Relaxed surfaces of Hg2CdTe2Se (Cmc21)

Miller indices refer to the conventional cell with roughly a = 13.8 Å, b = 7.9 Å, c = 7.5 Å. A slab's termination, or an adsorbate's site, needn't be the most stable one. Unless it was free, the lattice is the bulk crystal's, which may come from another functional.

A (100) slab (4 Cd, 8 Hg, 4 Se and 8 Te atoms), relaxed in r2SCAN+rVV10:
24
Lattice="7.3392 0 0 0 7.7099 0 0 0 25.4253" pbc="T T F"
Te 6.484 1.481 6.806
Te 2.815 6.229 6.806
Hg 3.937 0.876 7.661
Hg 0.267 6.834 7.661
Cd 0.098 2.683 9.152
Cd 3.767 5.027 9.152
Se 2.757 2.57 9.328
Se 6.427 5.14 9.328
Te 6.408 1.356 11.452
Te 2.739 6.354 11.452
Hg 3.583 1.335 11.587
Hg 7.253 6.375 11.587
Hg 7.253 2.52 13.838
Hg 3.583 5.19 13.838
Te 2.739 2.499 13.973
Te 6.408 5.211 13.973
Se 6.427 1.285 16.098
Se 2.757 6.425 16.098
Cd 3.767 1.172 16.273
Cd 0.098 6.538 16.273
Hg 0.267 2.979 17.764
Hg 3.937 4.731 17.764
Te 2.815 2.374 18.62
Te 6.484 5.336 18.62

A (110) slab (4 Cd, 8 Hg, 4 Se and 8 Te atoms), relaxed in r2SCAN+rVV10 with the first 8 atoms held:
24
Lattice="7.3392 0 0 0 7.7192 0 0 0 25.5948" pbc="T T F"
Hg 0.002 1.326 11.569
Te 2.795 1.327 11.601
Hg 3.671 6.412 11.725
Te 6.464 6.41 11.693
Te 6.464 2.635 13.87
Hg 3.671 2.662 13.887
Se 2.809 5.168 13.9
Cd 0.189 5.22 13.992
Te 6.534 6.336 6.84
Se 2.817 1.421 7.005
Hg 3.987 6.931 7.67
Cd 0.397 0.931 7.766
Cd 3.814 2.455 9.196
Se 6.468 2.578 9.349
Hg 7.278 5.211 9.266
Te 2.787 5.096 9.394
Te 2.776 1.211 16.107
Cd 3.816 6.273 16.101
Se 6.481 6.39 16.119
Hg 7.258 1.299 16.217
Hg 0.316 4.722 17.828
Hg 3.974 2.97 17.891
Te 2.875 5.375 18.595
Te 6.536 2.36 18.687

A (310) slab (6 Cd, 12 Hg, 6 Se and 12 Te atoms), relaxed in r2SCAN+rVV10:
36
Lattice="7.3392 0 0 0 13.3593 0 0 0 23.5508" pbc="T T F"
Te 2.897 4.472 6.764
Te 2.888 13.31 6.815
Se 2.823 8.983 6.934
Hg 0.402 4.458 7.813
Cd 0.488 9.038 7.943
Hg 0.428 13.332 7.93
Hg 3.412 2.224 8.345
Hg 3.39 6.78 8.252
Cd 3.721 11.052 8.282
Te 6.338 6.758 8.542
Se 6.408 11.131 8.587
Te 6.347 2.225 8.696
Te 2.724 11.172 10.943
Se 2.771 2.261 10.984
Te 2.749 6.62 11.005
Hg 7.267 6.602 11.216
Hg 7.229 11.127 11.184
Cd 0.146 2.368 11.3
Hg 3.597 0.094 12.334
Cd 3.816 4.328 12.25
Hg 3.56 8.928 12.367
Te 6.419 0.076 12.546
Se 6.441 4.435 12.567
Te 6.393 8.883 12.608
Te 2.677 4.471 14.855
Se 2.738 8.924 14.964
Te 2.668 13.297 15.009
Hg 7.081 4.472 15.206
Cd 0.051 9.003 15.269
Hg 7.06 13.275 15.299
Hg 4.098 6.723 15.621
Cd 4.158 11.017 15.608
Hg 4.072 2.238 15.738
Se 6.493 11.072 16.616
Te 6.557 6.746 16.735
Te 6.567 2.224 16.787

A (010) slab (6 Cd, 12 Hg, 6 Se and 12 Te atoms), relaxed in r2SCAN+rVV10:
36
Lattice="7.3392 0 0 0 13.3755 0 0 0 23.6472" pbc="T T F"
Se 6.504 0 6.899
Te 6.561 4.535 6.881
Te 6.561 8.84 6.881
Cd 4.159 0 7.887
Hg 4.086 4.517 7.966
Hg 4.086 8.859 7.966
Hg 7.071 2.18 8.263
Hg 7.071 11.196 8.263
Cd 0.027 6.688 8.523
Te 2.665 2.221 8.634
Te 2.665 11.155 8.634
Se 2.742 6.688 8.705
Te 6.426 2.19 11.04
Se 6.417 6.688 11.009
Te 6.426 11.186 11.04
Cd 3.766 6.688 11.165
Hg 3.618 2.159 11.323
Hg 3.618 11.216 11.323
Hg 7.288 4.529 12.324
Hg 7.288 8.847 12.324
Cd 0.096 0 12.482
Se 2.747 0 12.639
Te 2.756 4.498 12.608
Te 2.756 8.877 12.608
Se 6.412 0 14.942
Te 6.335 4.467 15.013
Te 6.335 8.908 15.013
Cd 3.697 0 15.124
Hg 3.402 4.508 15.384
Hg 3.402 8.867 15.384
Hg 0.417 2.171 15.681
Hg 0.417 11.204 15.681
Cd 0.49 6.688 15.76
Se 2.834 6.688 16.748
Te 2.891 2.153 16.766
Te 2.891 11.223 16.766

A (110) slab (4 Cd, 8 Hg, 4 Se and 8 Te atoms), relaxed in r2SCAN+rVV10:
24
Lattice="7.3392 0 0 0 7.7192 0 0 0 25.7487" pbc="T T F"
Te 2.784 1.426 6.877
Se 6.437 6.33 6.95
Cd 4.039 6.845 7.747
Hg 0.258 0.794 7.768
Hg 7.272 5.203 9.161
Hg 3.6 2.485 9.304
Te 2.742 5.189 9.546
Te 6.429 2.533 9.596
Te 6.43 6.434 11.631
Se 2.774 1.379 11.669
Hg 3.62 6.578 11.902
Cd 0.145 1.312 11.957
Cd 3.814 2.538 13.791
Hg 7.289 4.992 13.847
Se 6.444 2.471 14.08
Te 2.76 5.136 14.118
Te 2.76 1.318 16.153
Te 6.412 6.381 16.203
Hg 7.269 1.365 16.445
Hg 3.602 6.367 16.588
Hg 3.928 3.056 17.981
Cd 0.369 4.725 18.002
Se 2.768 5.239 18.799
Te 6.454 2.424 18.872

A (100) slab (6 Cd, 12 Hg, 6 Se and 12 Te atoms), relaxed in r2SCAN+rVV10 with the first 12 atoms held:
36
Lattice="7.3392 0 0 0 7.7099 0 0 0 32.1131" pbc="T T F"
Hg 0.002 2.518 13.892
Te 2.795 2.546 13.878
Hg 3.671 5.192 13.892
Te 6.464 5.164 13.878
Cd 3.858 1.149 16.057
Se 6.479 1.254 16.057
Se 2.809 6.456 16.057
Cd 0.189 6.561 16.057
Hg 0.002 2.518 18.221
Te 2.795 2.546 18.235
Hg 3.671 5.192 18.221
Te 6.464 5.164 18.235
Te 6.552 1.487 6.788
Te 2.883 6.223 6.788
Hg 4.006 0.868 7.631
Hg 0.337 6.842 7.631
Cd 0.163 2.675 9.146
Cd 3.832 5.035 9.146
Se 2.825 2.574 9.282
Se 6.495 5.136 9.282
Hg 3.661 1.313 11.515
Te 6.488 1.367 11.463
Te 2.818 6.343 11.463
Hg 7.331 6.396 11.515
Hg 3.661 1.313 20.598
Te 6.488 1.367 20.65
Te 2.818 6.343 20.65
Hg 7.331 6.396 20.598
Se 2.825 2.574 22.831
Se 6.495 5.136 22.831
Cd 0.163 2.675 22.967
Cd 3.832 5.035 22.967
Hg 4.006 0.868 24.482
Hg 0.337 6.842 24.482
Te 6.552 1.487 25.325
Te 2.883 6.223 25.325

A (100) slab with C added as an adsorbate (1 C, 4 Cd, 8 Hg, 4 Se and 8 Te atoms), relaxed in RPBE with the first 16 atoms held:
25
Lattice="7.6525 0 0 0 8.0754 0 0 0 25.9343" pbc="T T F"
Te 6.723 1.467 5.735
Te 2.896 6.608 5.735
Hg 4.065 0.965 6.54
Hg 0.239 7.11 6.54
Cd 0.101 2.793 8.077
Cd 3.928 5.283 8.077
Se 2.873 2.736 8.245
Se 6.699 5.34 8.245
Te 6.712 1.374 10.449
Te 2.886 6.702 10.449
Hg 3.787 1.407 10.564
Hg 7.614 6.668 10.564
Hg 7.614 2.63 12.871
Hg 3.787 5.445 12.871
Te 2.886 2.664 12.985
Te 6.712 5.412 12.985
Se 6.367 1.217 15.03
Se 2.976 6.625 15.314
Cd 3.43 1.21 15.447
Cd 0.323 6.261 15.394
C 6.525 1.575 16.793
Hg 4.361 4.983 17.207
Hg 0.283 3.073 17.467
Te 3.07 2.606 17.912
Te 6.929 5.785 17.958

A (100) slab (4 Cd, 8 Hg, 4 Se and 8 Te atoms), relaxed in RPBE with the first 16 atoms held:
24
Lattice="7.6525 0 0 0 8.0754 0 0 0 25.9343" pbc="T T F"
Te 6.723 1.467 5.735
Te 2.896 6.608 5.735
Hg 4.065 0.965 6.54
Hg 0.239 7.11 6.54
Cd 0.101 2.793 8.077
Cd 3.928 5.283 8.077
Se 2.873 2.736 8.245
Se 6.699 5.34 8.245
Te 6.712 1.374 10.449
Te 2.886 6.702 10.449
Hg 3.787 1.407 10.564
Hg 7.614 6.668 10.564
Hg 7.614 2.63 12.871
Hg 3.787 5.445 12.871
Te 2.886 2.664 12.985
Te 6.712 5.412 12.985
Se 6.707 1.313 15.2
Se 2.88 6.768 15.191
Cd 0.111 6.846 15.348
Cd 3.936 1.235 15.354
Hg 0.244 3.094 16.906
Hg 4.068 4.996 16.909
Te 2.903 2.561 17.699
Te 6.723 5.526 17.697

A (100) slab with H added as an adsorbate (4 Cd, 1 H, 8 Hg, 4 Se and 8 Te atoms), relaxed in RPBE with the first 16 atoms held:
25
Lattice="7.6525 0 0 0 8.0754 0 0 0 25.9343" pbc="T T F"
Te 6.723 1.467 5.735
Te 2.896 6.608 5.735
Hg 4.065 0.965 6.54
Hg 0.239 7.11 6.54
Cd 0.101 2.793 8.077
Cd 3.928 5.283 8.077
Se 2.873 2.736 8.245
Se 6.699 5.34 8.245
Te 6.712 1.374 10.449
Te 2.886 6.702 10.449
Hg 3.787 1.407 10.564
Hg 7.614 6.668 10.564
Hg 7.614 2.63 12.871
Hg 3.787 5.445 12.871
Te 2.886 2.664 12.985
Te 6.712 5.412 12.985
Se 6.624 1.08 15.089
Cd 3.814 1.164 15.277
Se 2.951 6.678 15.262
Cd 0.244 6.612 15.39
Hg 6.975 3.031 16.654
Hg 4.056 5.28 17.454
Te 3.039 2.421 17.802
Te 7.083 5.385 17.907
H 4.373 1.821 18.626

A (100) slab with H added as an adsorbate (4 Cd, 1 H, 8 Hg, 4 Se and 8 Te atoms, net moment 0.5 μB), relaxed in RPBE with the first 16 atoms held:
25
Lattice="7.6525 0 0 0 8.0754 0 0 0 25.9343" pbc="T T F"
Te 6.723 1.467 5.735
Te 2.896 6.608 5.735
Hg 4.065 0.965 6.54
Hg 0.239 7.11 6.54
Cd 0.101 2.793 8.077
Cd 3.928 5.283 8.077
Se 2.873 2.736 8.245
Se 6.699 5.34 8.245
Te 6.712 1.374 10.449
Te 2.886 6.702 10.449
Hg 3.787 1.407 10.564
Hg 7.614 6.668 10.564
Hg 7.614 2.63 12.871
Hg 3.787 5.445 12.871
Te 2.886 2.664 12.985
Te 6.712 5.412 12.985
H 5.932 0.282 13.78
Se 6.444 1.029 14.952
Se 2.925 6.63 15.278
Cd 3.54 1.188 15.376
Cd 0.216 6.65 15.366
Hg 4.251 5.04 17.345
Te 3.246 2.24 18.038
Hg 1.081 3.85 17.996
Te 6.984 5.896 18.02

A (100) slab with H added as an adsorbate (4 Cd, 1 H, 8 Hg, 4 Se and 8 Te atoms), relaxed in RPBE with the first 16 atoms held:
25
Lattice="7.6525 0 0 0 8.0754 0 0 0 25.9343" pbc="T T F"
Te 6.723 1.467 5.735
Te 2.896 6.608 5.735
Hg 4.065 0.965 6.54
Hg 0.239 7.11 6.54
Cd 0.101 2.793 8.077
Cd 3.928 5.283 8.077
Se 2.873 2.736 8.245
Se 6.699 5.34 8.245
Te 6.712 1.374 10.449
Te 2.886 6.702 10.449
Hg 3.787 1.407 10.564
Hg 7.614 6.668 10.564
Hg 7.614 2.63 12.871
Hg 3.787 5.445 12.871
Te 2.886 2.664 12.985
Te 6.712 5.412 12.985
Cd 4.08 1.198 15.191
Se 6.783 1.291 15.229
Se 2.854 6.817 15.182
Cd 0.049 6.778 15.372
Hg 4.233 5.346 16.92
Te 2.931 2.806 17.451
Hg 7.142 2.895 17.489
Te 6.782 5.776 17.928
H 4 2.329 18.656

A (100) slab with N added as an adsorbate (4 Cd, 8 Hg, 1 N, 4 Se and 8 Te atoms, net moment 1 μB), relaxed in RPBE with the first 16 atoms held:
25
Lattice="7.6525 0 0 0 8.0754 0 0 0 25.9343" pbc="T T F"
Te 6.723 1.467 5.735
Te 2.896 6.608 5.735
Hg 4.065 0.965 6.54
Hg 0.239 7.11 6.54
Cd 0.101 2.793 8.077
Cd 3.928 5.283 8.077
Se 2.873 2.736 8.245
Se 6.699 5.34 8.245
Te 6.712 1.374 10.449
Te 2.886 6.702 10.449
Hg 3.787 1.407 10.564
Hg 7.614 6.668 10.564
Hg 7.614 2.63 12.871
Hg 3.787 5.445 12.871
Te 2.886 2.664 12.985
Te 6.712 5.412 12.985
Se 2.983 6.394 15.315
N 0.515 0.603 15.391
Cd 0.193 6.491 15.39
Cd 2.763 1.049 15.458
Se 6.87 1.845 15.526
Hg 4.297 4.831 17.179
Hg 0.505 3.567 17.343
Te 3.011 2.475 17.939
Te 6.745 5.876 17.998

A (100) slab with N added as an adsorbate (4 Cd, 8 Hg, 1 N, 4 Se and 8 Te atoms, net moment 1 μB), relaxed in RPBE with the first 16 atoms held:
25
Lattice="7.6525 0 0 0 8.0754 0 0 0 25.9343" pbc="T T F"
Te 6.723 1.467 5.735
Te 2.896 6.608 5.735
Hg 4.065 0.965 6.54
Hg 0.239 7.11 6.54
Cd 0.101 2.793 8.077
Cd 3.928 5.283 8.077
Se 2.873 2.736 8.245
Se 6.699 5.34 8.245
Te 6.712 1.374 10.449
Te 2.886 6.702 10.449
Hg 3.787 1.407 10.564
Hg 7.614 6.668 10.564
Hg 7.614 2.63 12.871
Hg 3.787 5.445 12.871
Te 2.886 2.664 12.985
Te 6.712 5.412 12.985
Se 6.622 1.318 15.078
Se 2.858 6.755 15.185
Cd 0.086 6.869 15.332
Cd 3.916 1.248 15.377
Hg 3.517 4.881 16.921
Hg 7.532 2.868 17.132
N 6.913 6.718 17.363
Te 2.715 2.375 17.756
Te 6.254 5.137 18.301
